Relaxed point defects in Zn3Be4O7 (Cmc21)

Each is one defect in a periodic cell, named by the atoms that it adds and removes. Nearby atoms may have rearranged, and its site needn't be the most stable one. Unless it was free, the lattice is the bulk crystal's, which may come from another functional.

F in place of one O atom (Be32FO55Zn24, charge -1), loosely relaxed in r2SCAN:
112
Lattice="0 10.213 0 -10.1272 2.5533 0 0 5.1065 9.4195" pbc="T T T"
Zn -2.943 1.676 0.028
Zn -7.19 4.229 0.027
Be -1.463 4.404 0.021
Zn -3.026 6.795 0.028
Be -8.681 6.956 0.024
Zn -7.115 9.354 0.02
Zn -0.007 6.771 0.076
Be -1.468 9.445 0.074
Be -8.662 12.001 0.07
Zn -0.011 1.839 0.213
O -1.502 4.574 1.625
O -8.642 7.116 1.631
O -4.554 4.39 1.678
O -5.581 6.936 1.676
O -4.619 9.503 1.664
O -1.586 9.46 1.701
O -8.546 12.012 1.696
O -5.524 12.061 1.666
O -7.172 4.022 2.018
O -2.952 6.631 2.002
O -0.011 6.693 2.031
O -7.214 9.184 1.997
O -2.942 11.682 2.017
Zn -0.01 3.352 2.18
Be -5.68 3.375 2.343
Zn -2.891 3.444 2.326
Be -4.42 5.921 2.342
Zn -7.243 5.99 2.33
Be -5.763 8.469 2.338
Be -4.413 11.032 2.342
F -10.12 13.677 2.272
Be -1.474 5.93 2.422
Be -8.679 8.479 2.421
Zn -3.092 8.51 2.406
Zn -0.002 8.587 2.415
Zn -7.048 11.065 2.403
Be -1.629 10.842 2.491
Be -8.49 13.394 2.488
O -4.604 5.799 4.027
O -1.5 5.787 4.036
O -8.643 8.34 4.036
O -5.549 8.356 4.023
O -4.607 10.898 4.03
O -5.519 13.451 4.03
O -1.559 10.853 4.085
O -8.568 13.408 4.082
O -2.899 3.603 4.329
O -0.003 3.594 4.29
O -7.229 6.159 4.333
O -2.932 8.673 4.376
O -0.006 8.703 4.385
O -7.214 11.231 4.372
Be -4.381 4.27 4.687
Be -1.442 4.334 4.744
Zn -3.02 6.735 4.74
Be -5.745 6.827 4.686
Zn -0.009 6.781 4.745
Be -8.692 6.889 4.745
Zn -7.129 9.299 4.741
Be -4.409 9.374 4.713
Be -5.738 11.928 4.714
Zn -3.044 11.899 4.727
Zn 0 11.897 4.671
Zn -7.081 14.455 4.722
Be -1.494 9.429 4.806
Be -8.646 11.986 4.806
O -1.472 4.461 6.38
O -8.661 7.014 6.381
O -5.541 6.974 6.378
O -4.607 9.527 6.388
O -1.52 9.571 6.399
O -8.621 12.127 6.398
O -5.547 12.079 6.385
O -4.582 14.634 6.375
O -2.9 6.626 6.716
O -0.005 6.652 6.698
O -7.239 9.178 6.719
O -2.928 11.755 6.691
O -0.005 11.759 6.657
O -7.207 14.309 6.689
Zn -7.139 6.028 7.061
Be -4.39 5.954 7.063
Be -5.75 8.507 7.07
Zn -3.018 8.561 7.084
Zn -0.006 8.56 7.062
Be -1.473 11.022 7.106
Zn -7.126 11.114 7.084
Be -4.401 11.065 7.062
Be -8.665 13.576 7.106
Be -5.734 13.617 7.054
Zn -2.991 13.688 7.068
Zn -0.002 13.651 7.128
Be -1.438 5.893 7.151
Be -8.7 8.447 7.153
O -5.564 8.386 8.746
O -4.599 10.928 8.74
O -1.518 10.958 8.717
O -8.622 13.511 8.718
O -5.545 13.483 8.734
O -4.569 16.046 8.741
O -1.436 5.78 8.771
O -8.702 8.338 8.773
O -0.009 8.87 8.931
O -2.916 8.724 9.046
O -7.233 11.278 9.046
O -2.916 13.828 9.036
O -7.209 16.385 9.031
O -0.002 13.79 9.092
Be -5.728 6.848 9.402
Be -4.4 9.389 9.416
Be -5.753 11.94 9.412
Be -4.394 14.502 9.399
